Relaxed structures: amorphous Si42Ge17Se41

A learned potential made each cell by melting and quenching, and DFT then relaxed it at 0 K.

A cell of the glass, with its volume free (17 Ge, 41 Se and 42 Si atoms), relaxed in r2SCAN+rVV10:
100
Lattice="13.5541 0 0 0 13.5541 0 0 0 13.5541" pbc="T T T"
Si 11.292 10.307 0.194
Se 9.146 7.626 0.272
Si 5.759 12.561 0.31
Si 6.918 10.611 0.748
Se 10.542 2.122 0.937
Si 2.58 2.738 0.9
Ge 8.496 5.32 1.044
Se 1.476 8.506 0.991
Si 9.943 13.479 1.086
Se 5.028 9.168 1.16
Se 6.205 6.075 1.273
Si 2.953 10.265 1.254
Se 11.982 12.336 1.277
Ge 4.922 2.538 1.357
Se 12.152 6.722 1.424
Si 8.496 2.902 1.603
Se 1.906 5.056 1.553
Si 12.846 8.913 1.745
Se 1.406 1.141 2.023
Si 5.189 0.336 2.228
Se 8.209 10.387 2.633
Si 5.261 4.506 2.671
Si 13.461 5.534 2.853
Si 8.795 12.59 2.95
Si 3.1 0.04 3.173
Se 12.497 3.527 3.224
Si 2.724 11.338 3.342
Si 3.227 5.377 3.51
Ge 6.993 0.295 3.843
Se 9.714 5.962 3.757
Si 8.114 2.398 3.89
Ge 11.016 12.076 3.862
Se 3.457 7.6 4.026
Si 13.362 9.358 4.067
Se 0.637 11.481 4.264
Ge 6.579 4.112 4.554
Se 11.674 0.678 4.713
Se 4.468 10.76 4.746
Si 10.983 4.278 4.809
Si 0.475 5.986 5.112
Se 2.122 4.34 5.221
Si 7.892 5.965 5.192
Si 1.504 8.061 5.219
Se 7.281 8.163 5.254
Se 11.433 9.566 5.323
Se 2.94 0.647 5.393
Si 9.978 2.173 5.368
Si 4.397 12.589 6.197
Ge 6.545 0.053 6.288
Se 5.181 3.452 6.325
Si 12.074 5.593 6.407
Ge 11.011 7.738 6.843
Ge 7.255 2.419 7.042
Se 7.89 11.656 6.995
Si 8.572 7.865 7.149
Se 12.754 2.41 7.397
Se 8.374 5.562 7.388
Si 2.138 8.779 7.476
Si 10.513 1.804 7.678
Se 4.247 7.975 7.945
Ge 0.828 0.476 8.037
Se 11.841 11.81 8.275
Se 1.864 10.873 8.391
Si 4.018 11.719 8.363
Se 2.608 2.305 8.475
Se 1.201 5.445 8.556
Ge 12.272 4.535 8.677
Si 0.673 7.705 8.986
Si 11.908 8.242 9.021
Si 5.268 9.762 9.037
Si 10.361 13.407 9.017
Si 7.573 8.931 9.051
Si 8.285 12.41 9.148
Se 9.758 3.151 9.365
Ge 7.271 2.683 9.51
Si 11.306 10.296 9.925
Ge 6.7 0.368 10.166
Ge 4.337 13.233 10.243
Ge 8.932 10.412 10.363
Se 0.65 0.023 10.517
Si 2.531 1.258 10.471
Se 7.259 7.102 10.453
Se 11.266 6.753 10.697
Si 1.594 5.5 10.853
Se 10.878 0.302 11.244
Se 1.447 7.739 11.158
Se 5.043 9.681 11.366
Ge 6.71 4.276 11.484
Se 3.611 4.725 11.56
Si 9.182 6.821 11.659
Se 0.168 3.958 11.786
Se 12.603 10.392 11.845
Si 2.233 2.946 12.135
Si 4.338 11.762 12.13
Se 9.137 4.589 12.188
Ge 7.152 0.352 12.537
Si 9.261 12.888 12.556
Si 8.904 10.576 12.785
Se 2.267 11.652 13.102
Ge 6.834 2.596 13.359

A cell of the glass, with its volume free (17 Ge, 41 Se and 42 Si atoms), relaxed in r2SCAN+rVV10:
100
Lattice="13.545 0 0 0 13.545 0 0 0 13.545" pbc="T T T"
Se 9.728 10.323 0.011
Si 11.94 6.919 0.108
Ge 9.714 7.705 0.371
Si 7.44 1.456 0.544
Ge 5.021 8.73 0.616
Si 11.689 4.577 0.725
Si 7.641 11.207 0.746
Ge 0.319 3.415 0.843
Si 0.116 8.434 0.829
Se 4.41 3.887 0.979
Se 7.781 5.394 1.062
Si 1.76 6.798 1.203
Ge 11.323 0.459 1.48
Si 6.597 3.464 1.503
Si 6.871 9.352 1.953
Si 7.436 13.182 2.05
Si 13.334 1.522 2.229
Se 5.108 13.041 2.201
Si 3.698 7.599 2.271
Se 1.288 13.272 2.339
Si 0.9 5.067 2.476
Ge 8.975 8.415 2.627
Se 2.91 10.073 2.744
Se 10.791 3.931 2.78
Ge 12.902 9.486 2.924
Si 8.72 4.81 3.087
Ge 10.555 10.275 3.372
Si 10.62 12.695 3.357
Se 12.804 7.186 3.716
Si 4.69 11.321 3.662
Se 7.034 3.414 3.761
Se 3.509 2.743 3.912
Si 2.557 4.826 4.116
Se 6.415 9.975 4.108
Se 8.549 13.495 4.056
Se 4.103 6.569 4.256
Si 1.158 10.446 4.335
Se 13.085 2.147 4.393
Si 9.115 6.718 4.388
Si 0.981 12.792 4.599
Si 12.296 13.527 4.933
Si 11.166 7.425 5.271
Si 10.403 9.596 5.679
Se 4.459 11.956 5.812
Si 2.789 13.511 6.05
Si 3.842 2.099 6.062
Se 1.418 9.034 6.116
Se 1.44 4.933 6.196
Ge 8.273 7.082 6.627
Se 6.051 2.03 6.708
Se 11.884 10.977 6.695
Se 11.259 0.833 6.752
Se 8.401 9.519 6.872
Se 9.048 3.407 7.24
Se 12.064 6.596 7.184
Se 6.215 6.025 7.349
Si 2.466 3.353 7.463
Ge 10.201 12.451 7.723
Si 6.908 3.871 7.842
Si 10.045 6.649 8.236
Si 1.863 9.973 8.191
Si 2.295 13.49 8.333
Se 0.992 1.851 8.414
Se 4.105 10.152 8.476
Se 12.093 3.81 9.053
Si 9.938 4.517 9.082
Se 3.473 4.734 9.076
Se 0.84 11.855 9.052
Se 4.366 0.198 9.266
Se 0.972 8.21 9.356
Se 11.524 0.494 10.14
Si 6.957 3.452 10.186
Se 11.135 10.029 10.182
Se 7.618 1.233 10.318
Ge 10.108 7.856 10.337
Se 5.53 7.887 10.361
Ge 1.189 5.021 10.516
Se 7.59 11.028 10.466
Si 4.032 9.55 10.697
Ge 4.679 3.606 10.871
Si 12.142 2.573 10.999
Si 8.812 4.59 11.175
Si 4.114 1.303 11.287
Se 12.079 6.646 11.364
Si 2.039 8.544 11.39
Si 9.648 11.199 11.399
Ge 0.854 2.921 11.982
Si 8.534 6.879 11.955
Si 10.618 13.239 12.048
Si 6.293 0.691 12.156
Se 2.1 0.831 12.222
Se 4.274 11.299 12.176
Si 6.483 11.883 12.288
Ge 2.289 6.361 12.415
Ge 10.453 3.417 12.517
Ge 4.561 5.337 12.575
Ge 6.178 7.198 12.577
Se 0.762 9.919 12.738
Se 12.409 12.646 13.353
Si 9.699 1.361 13.471

A cell of the glass, with its volume free (17 Ge, 41 Se and 42 Si atoms), relaxed in r2SCAN+rVV10:
100
Lattice="13.696 0 0 0 13.696 0 0 0 13.696" pbc="T T T"
Si 6.191 6.608 0.058
Ge 7.398 12.189 0.286
Ge 9.598 3.005 0.505
Se 1.52 12.828 0.622
Ge 9.555 13.356 0.599
Ge 10.342 9.745 0.712
Ge 2.105 9.179 0.908
Si 11.445 11.904 0.937
Ge 7.066 2.796 1.008
Si 6.412 8.676 1.106
Si 1.801 1.354 1.332
Si 5.149 12.09 1.26
Ge 4.418 9.841 1.658
Si 13.604 4.245 1.76
Si 6.762 5.131 1.753
Se 1.979 5.485 1.81
Se 9.031 5.79 1.851
Se 9.66 1.139 2.522
Se 13.638 2.049 2.477
Se 3.608 1.614 2.712
Si 1.455 7.642 2.761
Ge 10.934 8.782 2.877
Se 12.401 12.133 3.011
Si 7.443 1.654 3.146
Se 8.624 11.259 3.197
Si 4.589 13.249 3.19
Se 12.24 5.166 3.303
Si 12.857 7.401 3.296
Ge 6.933 8.144 3.373
Se 5.63 6.077 3.532
Si 9.142 7.344 3.514
Si 10.652 10.931 3.965
Si 4.158 9.877 4.065
Se 6.349 0.115 4.486
Se 7.796 3.368 4.512
Se 3.215 11.95 4.509
Si 2.527 8.31 4.811
Se 6.112 9.482 5.176
Si 12.97 7.955 5.557
Se 0.822 9.662 5.595
Si 9.492 7.04 5.778
Se 10.956 1.277 6.128
Se 0.139 3.92 6.183
Se 3.859 4.88 6.272
Si 10.771 10.958 6.331
Se 2.586 1.302 6.574
Se 10.683 5.199 6.569
Si 11.01 8.655 6.625
Ge 9.15 2.88 6.655
Si 2.619 6.798 6.694
Ge 0.297 6.219 6.812
Si 2.19 3.506 6.923
Se 7.709 6.908 7.206
Se 12.654 11.98 7.185
Se 8.822 11.536 7.482
Si 11.511 0.119 8
Se 6.022 2.494 8.347
Si 9.46 6.009 8.426
Se 5.168 12.511 8.57
Se 3.177 7.7 8.763
Si 2.726 1.259 8.863
Ge 11.066 7.791 8.86
Si 13.133 6.586 8.995
Ge 8.346 2.25 9.104
Si 9.819 12.706 9.198
Se 2.238 3.57 9.371
Si 4.912 0.916 9.517
Si 12.996 0.901 9.692
Se 12.167 4.673 9.846
Se 6.53 9.448 9.844
Se 1.35 13.49 9.895
Si 8.457 4.535 9.992
Si 0.046 3.068 10.121
Se 6.44 5.645 10.126
Si 1.214 7.706 10.055
Se 0.637 9.866 10.309
Si 5.681 11.445 10.539
Si 8.574 0.406 10.616
Ge 10.301 9.183 10.724
Se 11.067 11.451 10.739
Si 8.048 8.93 11.501
Se 3.822 10.861 11.772
Si 6.926 12.956 11.782
Si 5.18 0.794 11.864
Si 7.587 6.628 11.874
Si 12.344 0.733 11.985
Se 9.389 5.189 12.024
Se 0.978 6.431 11.965
Ge 10.005 1.204 12.395
Si 13.671 2.662 12.433
Se 4.29 6.216 12.504
Se 11.45 8.346 12.68
Ge 0.024 9.851 12.695
Se 5.472 2.821 12.807
Si 13.102 12.346 12.959
Ge 3.83 12.862 13.092
Se 2.144 2.653 13.193
Se 12.574 4.421 13.456
Si 2.51 7.043 13.571
Si 8.046 9.903 13.67

A cell of the glass, with its volume free (17 Ge, 41 Se and 42 Si atoms), relaxed in r2SCAN+rVV10:
100
Lattice="13.6672 0 0 0 13.6672 0 0 0 13.6672" pbc="T T T"
Si 12.204 7.725 0.227
Se 8.42 5.554 0.393
Ge 12.407 2.307 0.467
Se 6.783 9.008 0.612
Se 4.725 6.14 0.717
Se 0.775 7.862 0.832
Se 5.787 13.047 0.8
Si 3.676 0.416 0.898
Si 9.297 0.198 1.571
Se 2.185 12.536 1.603
Se 9.07 11.603 1.78
Se 3.581 2.465 1.885
Si 5.411 7.877 2.064
Se 11.306 6.963 2.216
Ge 11.506 0.975 2.396
Ge 7.174 1.348 2.442
Se 0.592 4.661 2.69
Si 13.55 6.838 2.669
Ge 3.895 9.279 3.286
Se 12.426 11.066 3.532
Se 6.796 6.804 3.553
Si 1.848 13.398 3.727
Se 10.267 2.559 3.782
Si 13.099 13.289 3.889
Si 3.214 1.643 3.989
Ge 9.792 11.873 4.083
Se 6.246 3.69 4.419
Se 9.38 9.297 4.394
Se 5.822 10.273 4.459
Se 6.777 0.044 4.553
Ge 0.514 7.661 4.828
Ge 13.607 4.103 4.926
Ge 2.959 7.854 5.033
Si 7.188 8.534 4.957
Se 9.21 5.547 5.063
Se 3.188 12.124 5.119
Si 5.32 1.699 5.152
Si 11.805 2.62 5.422
Ge 1.909 2.886 5.521
Ge 12.94 9.661 5.517
Si 12.669 0.536 5.988
Si 10.817 8.665 6.12
Si 7.696 4.125 6.231
Si 13.132 6.029 6.276
Si 10.789 6.294 6.565
Se 1.037 1.088 6.918
Se 4.085 5.848 6.882
Ge 3.083 9.111 7.13
Si 2.309 11.423 7.095
Ge 8.951 2.135 7.187
Si 6.988 7.844 7.239
Se 5.014 1.996 7.442
Se 11.156 3.365 7.438
Ge 3.212 3.637 7.409
Si 0.039 11.025 7.374
Si 6.324 5.623 7.477
Si 12.08 12.686 7.719
Se 9.896 11.947 7.788
Se 6.138 11.218 8.025
Si 5.229 9.113 8.111
Si 10.339 9.714 8.128
Ge 0.328 5.993 8.528
Si 1.717 7.973 8.744
Si 10.072 6.246 8.812
Si 8.738 8.205 8.781
Se 2.792 12.647 9.004
Ge 1.351 3.732 9.156
Si 0.312 9.73 9.329
Se 12.663 0.104 9.64
Se 8.621 2.469 9.61
Si 4.85 11.975 9.732
Si 6.529 5.417 9.825
Si 11.844 9.056 9.805
Si 12.077 6.7 9.981
Si 8.75 4.686 10.052
Se 6.249 0.006 10.334
Si 4.819 8.675 10.412
Ge 2.822 4.895 10.751
Se 2.807 7.511 10.779
Se 12.331 3.052 10.897
Se 8.273 8.804 10.946
Se 5.074 4.078 11.034
Si 6.525 7.326 11.14
Se 0.828 10.549 11.433
Se 9.355 12.825 11.458
Si 11.659 12.777 11.469
Si 12.197 10.484 11.637
Se 4.66 10.619 11.57
Si 9.731 4.995 12.245
Si 11.907 6.022 12.278
Si 5.685 0.574 12.44
Se 3.441 0.919 12.358
Ge 10.551 2.776 12.61
Si 13.334 4.123 12.689
Se 7.204 2.225 12.814
Se 1.927 4.411 12.936
Si 9.132 0.882 12.95
Se 12.894 0.004 13.205
Si 6.655 6.878 13.394
Se 11.311 9.812 13.637

A cell of the glass, with its volume free (17 Ge, 41 Se and 42 Si atoms), relaxed in r2SCAN+rVV10:
100
Lattice="13.7883 0 0 0 13.7883 0 0 0 13.7883" pbc="T T T"
Se 4.066 11.94 0.24
Si 12.448 13.398 0.176
Se 5.157 8.3 0.415
Si 0.037 5.533 0.678
Si 7.536 10.933 0.742
Se 8.219 13.205 0.708
Se 10.394 7.571 0.802
Se 0.817 9.524 0.758
Se 2.607 2.151 0.862
Si 1.994 11.55 1.115
Si 5.328 10.427 1.369
Ge 8.696 5.778 1.456
Si 0.413 2.17 1.562
Ge 1.516 7.329 1.725
Se 9.916 3.636 1.837
Si 3.915 7.267 2.047
Se 8.936 10.048 2.32
Se 4.136 5 2.392
Se 11.883 13.057 2.375
Se 13.679 4.206 2.561
Ge 13.462 9.987 3.148
Si 0.078 0.331 3.166
Ge 1.288 12.019 3.325
Se 3.87 0.781 3.459
Si 5.369 10.358 3.694
Si 4.681 8.188 4.038
Si 7.617 10.863 4.012
Se 7.723 13.173 4.029
Se 0.828 7.671 4.119
Se 10.732 7.396 4.243
Se 6.562 6.92 4.361
Si 5.189 5.071 4.472
Se 6.487 3.186 4.667
Si 2.87 12.954 4.78
Si 4.988 1.562 5.311
Se 13.54 0.977 5.408
Se 11.568 10.924 5.391
Si 4.679 11.726 5.441
Se 9.888 1.582 5.457
Ge 2.895 7.606 5.495
Si 6.271 13.431 5.815
Si 10.402 8.978 5.861
Se 2.103 3.841 6.153
Si 10.785 6.188 6.189
Ge 8.31 10.141 6.16
Se 12.249 4.46 6.297
Se 8.777 5.082 6.291
Si 3.714 5.453 6.269
Si 1.737 0.335 6.454
Si 10.248 3.417 6.746
Se 0.95 10.523 6.803
Si 3.348 2.068 6.936
Si 9.998 11.719 6.869
Si 9.737 0.211 7.288
Si 4.61 10.537 7.411
Ge 2.724 9.088 7.451
Ge 6.788 7.173 7.74
Se 11.11 7.838 7.716
Si 6.724 9.624 7.949
Ge 7.463 13.521 7.914
Si 1.539 12.38 8.019
Si 4.543 6.232 8.377
Se 3.848 12.403 8.641
Se 0.685 6.229 8.864
Se 11.19 0.806 8.99
Si 10.163 2.891 9.015
Si 7.87 11.388 9.005
Si 2.642 7.387 9.108
Se 10.15 10.976 9.067
Ge 4.344 2.256 9.181
Si 6.511 1.201 9.549
Se 0.75 2.309 9.521
Se 7.994 6.865 9.828
Se 11.021 4.869 9.895
Se 0.324 12.33 9.889
Ge 5.002 4.504 10.002
Si 8.228 2.668 10.266
Si 7.344 4.838 10.535
Ge 2.588 1.409 10.729
Si 0.717 6.565 11.137
Ge 2.438 12.599 11.139
Ge 12.957 2.868 11.329
Se 2.623 7.875 11.339
Ge 7.762 12.039 11.26
Se 5.9 13.678 11.461
Se 12.737 7.879 11.785
Si 10.621 4.808 12.214
Si 8.863 1.828 12.382
Se 4.619 4.428 12.402
Si 0.656 4.575 12.398
Si 9.359 13.334 12.441
Ge 2.574 3.166 12.476
Se 7.712 9.986 12.471
Se 11.253 12.063 12.545
Se 8.397 5.499 12.647
Si 11.887 6.442 13.376
Se 0.86 12.844 13.387
Ge 6.667 1.346 13.539
Si 12.735 1.84 13.533
Si 10.603 2.902 13.576

A cell of the glass, with its volume free (17 Ge, 41 Se and 42 Si atoms), relaxed in r2SCAN+rVV10:
100
Lattice="13.5988 0 0 0 13.5988 0 0 0 13.5988" pbc="T T T"
Ge 12.329 9.903 0.028
Si 3.772 4.943 0.253
Ge 10.73 5.154 0.351
Si 10.23 13.235 0.36
Ge 3.742 2.54 0.459
Ge 0.685 8.211 0.47
Ge 8.023 0.645 0.56
Si 11.636 1.458 0.864
Si 5.535 8.006 0.851
Se 4.559 12.274 1.206
Se 11.13 7.318 1.495
Ge 10.779 11.154 1.633
Se 8.044 2.913 1.677
Se 0.301 4.276 1.687
Ge 7.831 7.574 1.693
Ge 10.478 3.272 1.944
Se 1.353 13.018 1.89
Si 6.453 13.288 2.091
Si 3.106 5.929 2.29
Si 0.855 6.447 2.266
Ge 8.731 9.931 2.444
Si 13.05 0.556 2.524
Se 3.879 8.081 2.477
Si 3.877 2.358 2.851
Se 0.259 9.558 3.332
Si 7.781 11.932 3.474
Ge 11.653 12.509 3.496
Si 2.253 0.737 3.554
Ge 5.82 1.329 3.776
Se 6.695 6.806 3.806
Si 11.074 7.051 3.794
Si 7.664 2.783 3.989
Se 3.489 4.382 3.984
Si 13.376 7.459 4.112
Se 0.323 1.863 4.167
Si 11.306 3.199 4.165
Si 9.593 13.056 4.619
Si 7.828 5.052 4.67
Se 9.634 8.73 4.679
Si 10.181 5.122 4.751
Si 12.819 10.953 4.85
Se 6.192 11.197 4.928
Si 9.57 1.827 5.019
Si 2.946 13.227 5.525
Se 2.843 10.933 5.61
Ge 5.357 13.383 5.646
Si 11.016 10.094 6.003
Se 0.864 6.895 6.063
Si 0.791 10.854 6.547
Se 9.749 11.889 6.658
Se 10.871 5.652 6.862
Se 5.709 3.254 7.03
Si 7.288 4.977 6.96
Se 9.592 1.883 7.325
Se 0.814 2.417 7.342
Si 0.339 8.687 7.407
Si 1.825 0.334 7.58
Se 6.803 7.077 7.615
Se 11.683 8.979 7.912
Ge 9.339 4.207 7.989
Si 5.441 13.019 8.02
Se 3.347 5.51 8.209
Se 5.151 10.735 8.225
Se 0.344 12.301 8.252
Si 4.895 3.964 9.038
Se 7.347 13.335 9.201
Ge 3.562 0.308 9.253
Si 0.099 3.006 9.448
Se 12.689 5.094 9.496
Se 1.328 8.5 9.51
Se 8.627 9.87 9.467
Si 6.769 11.177 9.75
Se 10.855 0.098 9.948
Si 2.907 6.83 9.987
Si 10.623 4.161 10.109
Ge 7.158 6.934 10.086
Si 4.022 2.315 10.431
Se 6.539 4.554 10.429
Si 11.749 2.139 10.484
Se 4.783 8.128 10.483
Si 1.88 3.118 11.002
Se 2.984 12.41 11.097
Ge 9.641 10.516 11.511
Se 9.462 5.213 11.841
Ge 2.357 5.378 11.882
Si 10.997 12.499 11.875
Se 10.998 8.668 12.017
Si 5.969 11.057 11.954
Se 7.594 1.607 12.063
Se 0.181 6.525 12.224
Se 13.13 11.781 12.287
Si 5.254 1.676 12.408
Se 1.174 1.529 12.505
Si 4.759 12.961 12.527
Si 12.682 2.39 12.592
Si 4.584 9.183 12.6
Se 2.339 9.633 12.826
Se 7.891 10.738 13.196
Si 12.898 4.648 13.287
Se 5.831 5.889 13.555
